Relaxed structures: amorphous Sb35Te40Se25

A learned potential made each cell by melting and quenching, and DFT then relaxed it at 0 K.

A cell of the glass, with its volume free (Sb34Se24Te39), relaxed in r2SCAN+rVV10:
97
Lattice="14.785 0 0 0 14.785 0 0 0 14.785" pbc="T T T"
Sb 9.821 7.288 0.178
Sb 13.564 8.865 0.23
Te 6.697 9.456 0.221
Te 6.44 4.953 0.905
Se 14.348 6.484 0.958
Sb 5.906 13.309 0.98
Se 10.465 4.921 1.119
Sb 9.499 11.571 1.451
Se 11.412 8.635 1.76
Se 3.786 12.095 1.93
Sb 2.081 0.525 2.08
Te 0.166 10.542 2.09
Te 5.623 1.197 2.159
Te 8.463 1.309 2.191
Se 0.849 2.813 2.154
Te 2.89 4.333 2.479
Te 3.619 7.607 2.52
Sb 5.313 9.881 2.675
Se 14.586 14.229 2.729
Te 11.806 2.103 2.75
Se 11.466 12.652 2.797
Te 7.927 7.825 2.977
Te 7.454 12.456 3.252
Sb 10.814 4.343 4.229
Sb 6.376 5.777 4.266
Te 8.166 3.171 4.409
Sb 13.906 1.328 4.501
Te 13.797 5.526 4.502
Te 4.044 3.235 4.758
Sb 10.346 13.877 4.788
Sb 0.758 8.276 4.886
Te 13.099 9.811 4.942
Sb 4.948 13.713 5.009
Sb 11.046 7.735 5.143
Te 8.914 9.728 5.207
Te 4.351 7.664 5.348
Te 2.498 10.586 5.347
Sb 0.241 12.266 5.575
Te 2.124 14.584 5.862
Se 12.632 14.36 6.008
Se 8.033 5.484 6.271
Te 2.722 4.877 6.582
Te 6.362 0.648 6.654
Te 5.591 11.507 6.73
Te 11.418 3.006 6.783
Te 10.08 11.842 6.825
Sb 13.553 5.201 7.262
Te 0.79 3.139 7.633
Te 0.688 7.737 7.761
Te 11.105 7.298 7.922
Sb 7.972 7.867 8.013
Sb 13.358 9.709 8.127
Se 0.112 11.88 8.159
Sb 7.27 13.165 8.321
Te 4.991 7.554 8.387
Te 2.589 14.778 8.549
Sb 9.798 4.146 8.88
Se 6.112 4.069 9.133
Sb 3.492 12.047 9.053
Se 8.956 1.646 9.358
Te 8.293 10.324 9.579
Sb 3.82 4.947 10.084
Sb 6.422 1.785 10.216
Se 12.1 4.327 10.179
Se 5.457 13.244 10.32
Sb 11.853 0.792 10.359
Te 11.107 12.853 10.372
Te 5.048 9.372 10.714
Se 13.566 9.559 10.849
Sb 0.372 3.293 11.022
Te 8.175 7.15 11.056
Sb 10.582 8.791 11.136
Sb 13.866 12.16 11.128
Sb 2.195 9.269 11.157
Te 3.061 2.392 11.326
Se 14.395 0.361 11.371
Te 0.66 6.14 11.47
Se 2.139 11.871 11.498
Se 8.825 4.767 12.06
Sb 8.431 12.128 12.263
Te 4.93 5.859 12.537
Sb 11.454 4.375 12.709
Te 10.879 1.391 12.909
Se 6.519 1.875 12.949
Se 11.73 7.22 13.036
Te 5.684 11.212 13.103
Se 9.953 10.249 13.222
Se 14.43 3.365 13.562
Se 13.595 12.084 13.779
Sb 13.845 0.803 13.876
Sb 4.628 3.444 13.94
Te 2.343 8.891 13.966
Te 2.013 0.03 14.102
Sb 1.587 6.104 14.141
Sb 1.318 11.776 14.509
Se 8.963 13.511 14.527
Sb 8.523 3.41 14.721

A cell of the glass, with its volume free (Sb36Se26Te41), relaxed in r2SCAN+rVV10:
103
Lattice="15.0603 0 0 0 15.0603 0 0 0 15.0603" pbc="T T T"
Se 1.273 9.951 0.105
Sb 10.414 5.311 0.24
Sb 6.066 11.951 0.233
Te 14.584 13.578 0.369
Sb 11.435 1.619 0.599
Sb 3.135 1.87 0.577
Sb 10.661 9.041 0.638
Te 10.429 13.153 0.677
Se 12.6 3.997 0.761
Sb 2.479 6.015 0.8
Se 1.345 3.725 1.348
Se 13.114 9.671 1.292
Sb 2.147 12.04 1.53
Te 5.592 14.649 1.546
Te 5.505 2.96 1.697
Te 9.096 2.267 1.949
Se 10.281 7.026 2.286
Sb 12.626 12.893 2.388
Te 7.166 6.475 2.463
Sb 13.606 7.312 2.46
Te 4.328 10.187 2.485
Te 8.256 12.391 2.722
Te 2.295 0.198 2.758
Te 12.861 0.695 2.977
Te 4.727 5.247 3.096
Te 1.272 7.432 3.25
Se 0.523 11.835 3.67
Sb 0.618 2.197 3.901
Te 9.941 10.462 3.852
Te 5.699 11.819 4.203
Sb 10.122 0.531 4.349
Sb 7.265 8.203 4.812
Te 12.605 8.656 4.756
Te 13.854 4.791 5.173
Sb 0.231 9.651 5.215
Se 10.727 2.949 5.277
Te 2.8 3.334 5.405
Te 6.774 3.509 5.379
Se 5.034 7.228 5.923
Te 12.043 13.731 5.929
Se 7.954 14.59 5.904
Se 9.266 7.027 5.983
Te 4.339 14.942 5.975
Te 15.018 0.442 6.099
Sb 1.644 12.799 6.328
Te 3.084 10.145 6.645
Sb 9.747 12.102 6.567
Sb 1.088 5.602 6.686
Sb 8.974 4.377 7.143
Se 14.569 11.462 7.12
Sb 12.771 3.151 7.211
Sb 5.19 4.962 7.233
Sb 6.681 1.131 7.521
Sb 2.375 1.356 7.541
Se 11.313 10.099 7.513
Te 14.285 7.777 7.694
Te 7.444 10.384 7.825
Sb 4.749 12.835 8.115
Sb 11.749 0.227 8.474
Sb 9.461 8.468 8.526
Se 9.052 2.035 8.705
Te 0.324 3.792 8.744
Te 11.372 5.308 8.687
Sb 4.93 8.781 8.839
Se 7.149 5.412 8.883
Se 2.347 13.565 8.89
Sb 1.066 9.556 8.99
Te 9.865 13.331 9.414
Se 13.968 14.19 9.365
Te 4.364 2.67 9.822
Te 2.721 7.203 9.808
Te 6.415 14.345 9.864
Sb 11.869 11.376 10.107
Te 13.918 6.449 10.423
Se 4.53 10.904 10.427
Se 6.96 8.125 10.644
Sb 7.966 3.051 10.984
Sb 7.299 10.708 10.953
Te 12.009 1.941 11.13
Se 10.087 9.756 11.104
Sb 3.883 0.369 11.42
Te 14.255 9.058 11.365
Sb 2.07 3.961 11.471
Te 9.605 5.322 11.465
Te 0.783 12.232 11.783
Sb 13.738 14.746 11.897
Sb 5.254 6.22 12.099
Se 1.51 1.581 12.271
Se 11.967 12.858 12.536
Te 9.722 1.411 12.684
Te 14.481 4.869 12.875
Sb 2.714 10.293 12.894
Se 5.497 1.636 13.062
Te 7.546 5.143 13.461
Se 7.596 13.07 13.463
Se 3.625 4.625 13.601
Sb 14.001 11.34 13.772
Se 11.337 7.287 13.85
Te 7.228 9.559 13.865
Se 3.849 12.432 13.862
Te 4.876 8.165 14.191
Te 0.233 7.024 14.344
Sb 7.31 0.377 14.476

A cell of the glass, with its volume free (Sb34Se24Te39), relaxed in r2SCAN+rVV10:
97
Lattice="14.7909 0 0 0 14.7909 0 0 0 14.7909" pbc="T T T"
Se 4.518 1.578 0.249
Se 12.699 12.706 0.192
Sb 3.731 13.83 0.342
Te 8.599 14.55 0.479
Sb 14.448 0.809 0.922
Se 2.932 7.36 0.928
Sb 4.109 9.904 1.194
Sb 7.239 2.626 1.368
Te 1.206 3.334 1.39
Te 13.912 9.002 1.399
Se 5.497 12.491 1.735
Te 9.43 10.953 1.895
Sb 14.578 11.685 1.939
Te 5.738 4.97 2.155
Sb 10.893 13.384 2.237
Te 9.722 3.456 2.553
Sb 3.74 2.099 2.71
Sb 8.462 6.449 2.665
Te 6.651 8.835 2.892
Te 2.411 14.341 2.898
Se 12.929 1.109 3.088
Sb 1.352 7.887 3.148
Te 10.904 8.115 3.164
Te 12.529 5.798 3.282
Se 6.306 1.242 3.448
Te 2.32 10.509 3.599
Te 0.351 3.939 3.982
Te 12.699 11.764 4.15
Te 8.976 14.3 4.497
Sb 14.362 14.627 4.847
Te 3.558 6.522 4.943
Sb 10.64 2.298 5.086
Se 8.327 6.017 5.238
Te 6.475 12.417 5.331
Se 1.119 2 5.425
Sb 6.487 3.287 5.439
Sb 6.129 8.167 5.581
Se 14.654 8.313 5.714
Te 12.126 4.816 5.874
Se 8.659 9.73 6.137
Sb 10.31 7.504 6.197
Se 4.558 1.797 6.362
Sb 10.616 12.937 6.357
Te 4.614 10.558 6.481
Sb 14.698 10.733 6.818
Te 12.455 0.294 6.987
Sb 1.98 7.447 7.118
Te 8.676 2.563 7.18
Sb 6.696 14.409 7.346
Se 1.108 5.105 7.736
Te 5.795 5.395 7.704
Te 2.354 13.683 7.916
Te 12.167 10.768 8.17
Sb 3.99 3.268 8.519
Se 9.365 7.004 8.701
Sb 8.493 9.528 8.745
Te 8.82 12.948 8.713
Se 12.915 3.75 8.849
Se 13.377 7.543 8.758
Se 1.472 10.085 8.836
Te 5.608 9.314 8.898
Te 1.475 1.255 9.173
Te 4.742 13.416 9.228
Sb 10.385 0.819 9.668
Sb 7.64 4.702 9.746
Sb 14.528 5.583 9.993
Te 5.98 2.302 10.303
Te 0.701 12.034 10.317
Sb 12.097 9.033 10.429
Te 11.22 3.363 10.739
Se 12.309 14.185 10.791
Sb 3.91 5.344 11.207
Te 6.451 6.944 11.197
Te 2.287 7.618 11.2
Sb 2.7 0.942 11.712
Se 8.854 0.816 11.785
Sb 13.656 1.531 11.762
Te 14.047 10.316 12.064
Sb 4.212 11.028 12.146
Te 1.559 3.465 12.192
Te 9.618 11.575 12.26
Te 12.351 6.475 12.523
Se 5.588 13.249 12.713
Se 0.629 14.535 12.84
Sb 10.599 14.197 13.141
Se 8.508 4.549 13.648
Se 5.705 9.526 13.614
Se 4.458 4.697 13.651
Sb 1.051 8.154 13.939
Se 9.095 8.304 14.003
Sb 6.495 6.22 14.112
Te 12.335 2.087 14.243
Te 2.13 11.145 14.179
Te 14.288 5.629 14.336
Sb 11.007 10.264 14.383
Sb 7.26 12.029 14.49
Sb 10.367 6.172 14.609

A cell of the glass, with its volume free (Sb36Se26Te41), relaxed in r2SCAN+rVV10:
103
Lattice="15.0641 0 0 0 15.0641 0 0 0 15.0641" pbc="T T T"
Sb 0.17 4.775 0.022
Se 9.472 0.1 0.179
Se 13.386 6.674 0.531
Sb 7.031 0.754 0.589
Sb 8.065 11.046 0.579
Te 0.354 0.782 0.805
Te 14.18 10.376 0.905
Te 5.971 13.121 0.922
Te 5.88 7.882 1.087
Te 11.494 3.18 1.31
Te 2.151 6.31 1.503
Te 10.344 12.327 1.628
Sb 7.359 5.707 2.23
Te 3.605 0.945 2.371
Se 3.401 10.679 2.408
Se 5.546 3.857 2.535
Se 9.561 8.356 2.759
Sb 13.831 2.211 2.875
Sb 11.508 10.113 3.008
Sb 1.091 8.994 3.278
Sb 1.865 14.019 3.344
Te 11.905 0.228 3.352
Te 1.693 4.185 3.369
Te 7.509 14.693 3.445
Sb 5.213 8.889 3.638
Se 13.916 12.332 3.599
Sb 11.448 5.732 3.845
Te 9.437 3.649 4.019
Se 13.965 7.458 4.012
Se 7.102 10.786 4.103
Sb 4.241 5.456 4.243
Sb 5.264 0.813 4.673
Se 6.893 6.64 4.729
Se 0.484 0.593 4.924
Se 0.458 11.075 4.888
Se 13.022 4.099 5.179
Sb 8.89 8.772 5.311
Sb 13.449 14.12 5.431
Se 10.841 10.674 5.527
Te 3.718 13.62 5.529
Sb 0.259 5.752 5.626
Te 2.347 7.841 5.67
Sb 10.945 2.272 5.98
Te 9.579 13.305 6.015
Se 10.833 6.923 6.251
Sb 6.495 11.824 6.517
Te 8.398 0.801 6.563
Sb 12.934 8.604 6.587
Te 4.255 4.066 6.671
Se 4.516 10.153 6.93
Se 0.747 3.354 7.121
Sb 7.112 4.242 7.131
Se 14.294 6.761 7.866
Sb 2.844 0.699 8.093
Te 1.277 10.581 8.114
Te 10.293 3.898 8.167
Te 8.239 10.32 8.217
Se 7.268 6.594 8.382
Te 13.735 11.555 8.496
Se 11.682 0.013 8.709
Sb 10.099 12.688 8.812
Se 0.604 14.822 8.899
Sb 5.49 9.067 9.157
Se 12.444 9.458 9.155
Sb 9.2 1.429 9.311
Sb 0.975 4.574 9.337
Te 3.428 7.002 9.279
Se 4.323 13.939 9.29
Te 6.474 2.682 9.428
Se 8.078 13.877 9.827
Te 10.507 6.704 10.11
Sb 2.115 12.875 10.215
Te 3.035 2.727 10.368
Te 13.58 3.698 10.511
Sb 1.651 8.891 10.453
Sb 6.483 5.753 10.737
Sb 12.766 0.033 11.125
Te 3.837 10.53 11.259
Sb 13.216 6.377 11.441
Sb 9.431 9.035 11.398
Se 6.965 8.203 11.836
Te 8.947 4.948 11.943
Te 10.711 1.924 11.982
Te 14.915 11.235 12.153
Sb 1.279 1.643 12.343
Te 11.62 12.784 12.291
Te 6.341 0.623 12.704
Sb 9.206 14.43 12.666
Se 0.786 5.734 12.769
Te 2.593 14.264 12.831
Sb 5.639 13.003 13.018
Se 8.113 11.795 13.085
Te 4.543 4.823 13.534
Sb 14.402 8.772 13.73
Sb 11.592 5.879 13.841
Te 12.913 3.061 13.9
Te 10.719 8.79 13.886
Te 2.183 8.081 13.956
Te 7.092 4.035 14.276
Te 13.423 14.394 14.426
Te 2.797 2.831 14.484
Sb 0.55 12.529 14.547
Te 3.42 10.528 14.879

A cell of the glass, with its volume free (Sb34Se24Te39), relaxed in r2SCAN+rVV10:
97
Lattice="14.7851 0 0 0 14.7851 0 0 0 14.7851" pbc="T T T"
Te 2.24 3.371 0.29
Te 5.224 11.635 0.251
Te 1.339 10.686 0.397
Te 9.168 4.735 0.501
Te 9.643 12.349 0.579
Sb 1.346 0.658 0.666
Sb 11.24 6.628 0.82
Sb 14 12.618 0.807
Te 7.317 14.162 0.98
Se 12.084 10.925 1.055
Sb 11.192 14.576 1.534
Se 9.035 1.271 1.662
Se 3.451 8.082 1.828
Te 13.141 4.665 1.989
Te 6.932 8.962 2.062
Sb 1.297 6.629 2.337
Se 14.301 1.336 2.442
Se 3.139 14.613 2.408
Se 14.27 8.519 2.559
Sb 4.088 2.272 2.904
Se 10.159 7.508 3.22
Te 5.947 5.16 3.419
Te 10.918 3.369 3.837
Sb 5.022 7.87 3.893
Te 14.625 12.308 3.898
Sb 2.579 11.515 3.961
Se 11.304 13.745 4.002
Sb 8.463 10.148 4.168
Te 6.087 11.729 4.223
Sb 0.774 0.312 4.48
Sb 12.641 6.876 4.471
Te 2.109 3.257 4.634
Sb 8.903 14.616 4.588
Sb 9.001 5.698 4.854
Te 5.89 1.478 4.973
Se 2.431 9.314 5.269
Te 12.379 9.494 5.645
Se 0.238 6.369 5.72
Sb 5.121 4.039 5.967
Te 9.869 2.063 6.09
Te 7.78 8.18 6.117
Se 2.922 12.966 6.157
Te 13.414 0.876 6.357
Se 11.143 5.729 6.545
Sb 6.106 13.235 6.654
Se 8.771 13.128 6.762
Sb 0.047 8.61 7.005
Te 7.606 4.267 7.472
Se 4.337 7.019 7.584
Sb 10.595 7.981 7.837
Sb 2.892 10.903 7.764
Sb 11.81 12.428 7.812
Te 5.772 10.82 8.14
Sb 1.46 4.138 8.18
Te 0.646 1.119 8.272
Se 14.186 11.567 8.635
Te 2.249 6.996 9.034
Te 3.924 3.118 9.059
Te 13.117 7.491 9.193
Se 10.211 10.866 9.225
Sb 5.809 5.624 9.384
Sb 9.775 0.939 9.604
Se 2.518 12.854 9.642
Te 11.514 3.259 9.723
Te 6.194 0.117 9.763
Se 9.493 6.388 9.832
Se 11.875 14.174 9.752
Te 7.489 7.924 10.191
Sb 4.925 12.491 10.531
Sb 13.152 10.072 10.562
Sb 13.995 1.659 10.781
Te 0.406 4.354 10.925
Te 7.486 3.828 11.427
Te 4.201 9.507 11.379
Se 0.443 9.012 11.721
Se 7.567 11.643 11.729
Te 1.894 0.779 11.808
Te 3.937 6.666 11.824
Sb 10.207 11.726 11.804
Sb 3.027 3.313 12.113
Se 10.572 9.197 12.337
Sb 1.608 11.411 12.323
Te 9.636 0.557 12.424
Te 13.988 12.916 12.492
Sb 10.789 3.541 12.592
Te 12.222 6.082 12.694
Sb 6.828 14.714 12.74
Sb 8.216 6.313 13.041
Sb 6.452 9.754 13.236
Te 5.927 2.587 13.389
Te 3.875 13.509 13.397
Se 12.749 2.115 13.616
Sb 14.174 4.422 14.093
Te 5.589 6.494 14.137
Se 1.09 6.834 14.473
Te 9.255 8.875 14.547
Sb 14.034 8.769 14.635

A cell of the glass, with its volume free (Sb36Se26Te41), relaxed in r2SCAN+rVV10:
103
Lattice="15.0949 0 0 0 15.0949 0 0 0 15.0949" pbc="T T T"
Te 13.135 7.754 0.352
Te 3.436 10.206 0.412
Se 12.144 14.204 0.428
Te 3.634 1.371 0.595
Te 8.419 14.655 0.668
Te 11.112 2.98 1.017
Te 3.116 4.003 1.104
Sb 5.784 11.78 1.284
Te 5.036 7.156 1.438
Te 14.495 5.68 1.637
Te 7.307 3.629 1.999
Sb 13.724 0.952 2.173
Se 11.058 7.608 2.252
Se 0.486 14.171 2.252
Te 1.4 9.976 2.47
Te 12.417 11.366 2.522
Sb 7.365 8.435 2.615
Sb 6.045 0.822 2.703
Sb 9.922 14.85 3.08
Sb 2.456 0.658 3.3
Sb 5.006 4.62 3.277
Se 4.27 13.779 3.322
Te 0.368 3.034 3.446
Se 6.038 10.455 3.548
Te 10.044 12.079 3.791
Se 2.029 6.19 3.886
Sb 12.747 7.114 4.055
Sb 8.938 5.464 4.2
Sb 3.06 8.602 4.334
Te 13.818 9.862 4.422
Se 4.62 2.141 4.511
Se 7.818 15.063 4.582
Se 11.827 3.793 4.892
Se 6.919 6.957 4.853
Te 12.834 14.989 5.232
Sb 0.025 13.271 5.314
Sb 14.017 2.658 5.854
Se 3.189 11.669 5.901
Sb 10.128 2.193 6.131
Se 8.138 3.849 6.059
Sb 2.413 4.765 6.093
Te 1.645 0.321 6.2
Te 10.686 6.952 6.192
Te 9.311 9.328 6.305
Te 1.303 8.786 6.503
Sb 4.341 13.922 6.572
Te 14.844 5.578 6.798
Sb 11.606 11.046 7.009
Te 7.003 12.472 7.037
Sb 3.954 6.959 7.341
Te 5.997 1.699 7.918
Te 14.602 12.013 7.891
Sb 8.189 14.968 7.85
Sb 2.57 10.877 8.31
Se 10.519 2.879 8.62
Se 10.519 12.799 8.628
Te 14.11 0.825 8.742
Te 5.946 5.448 8.68
Te 2.55 2.907 8.853
Te 11.968 8.869 8.943
Se 3.641 13.406 9.091
Se 4.866 9.713 9.223
Te 13.789 4.758 9.26
Se 2.435 7.059 9.41
Te 14.565 8.986 9.79
Sb 6.337 11.733 9.761
Se 8.299 9.864 9.926
Sb 11.492 0.811 9.979
Sb 0.346 13.728 10.14
Sb 7.474 2.688 10.258
Se 8.125 0.102 10.482
Sb 4.056 0.853 10.62
Sb 3.893 5.163 10.628
Sb 0.429 2.632 10.766
Te 9.304 6.133 10.758
Sb 10.456 11.13 10.813
Te 14.843 6.438 11.602
Te 13.049 13.332 11.694
Se 1.651 11.284 11.822
Te 12.333 2.703 11.918
Se 5.337 2.926 11.894
Se 1.823 0.625 12.057
Te 5.143 7.191 12.449
Sb 8.101 8.131 12.374
Sb 14.376 10.358 12.605
Te 9.123 12.943 12.657
Te 1.505 4.575 12.865
Te 5.129 12.341 13.045
Sb 10.209 4.792 13.096
Te 5.492 15.067 13.095
Se 8.466 2.873 13.193
Te 10.842 9.247 13.347
Te 0.599 8.124 13.835
Sb 2.369 12.472 14.049
Sb 10.404 1.035 14.101
Sb 14.336 14.005 14.195
Sb 5.999 5.332 14.508
Sb 13.417 3.968 14.71
Te 8.569 6.523 14.836
Sb 9.683 11.363 14.915
Se 14.826 11.537 15.029
Se 14.969 1.948 15.069
Se 7.372 10.043 15.088
